Relaxed structures from a DFT study of the gas-phase protolysis MoO2I2 + HCOOH → MoO2(HCOO)I + HI

They can include metastable forms and fragments. Learned potentials proposed many of the starting structures.

A free molecule (1 C, 1 H, 1 I, 1 Mo and 4 O atoms, singlet), relaxed in ωB97X-D3(BJ):
8
pbc="F F F"
Mo 0.426 0.249 0.81
I -1.255 1.655 2.214
O 1.738 1.249 0.658
O 0.835 -0.995 1.826
O 0.714 -0.821 -1.019
C -0.456 -0.556 -1.424
H -0.815 -0.918 -2.402
O -1.187 0.137 -0.663

The reactants' complex (1 C, 2 H, 2 I, 1 Mo and 4 O atoms, singlet), relaxed in ωB97X-D3(BJ):
10
pbc="F F F"
Mo 0.791 0.298 1.273
I 0.752 2.809 0.597
I -1.081 -0.913 2.613
O 1.506 -0.683 0.11
O 1.918 0.395 2.478
O -1.056 0.345 -0.319
C -1.137 -0.201 -1.407
H -2.037 -0.101 -2.039
O -0.215 -0.951 -1.96
H 0.56 -0.999 -1.346
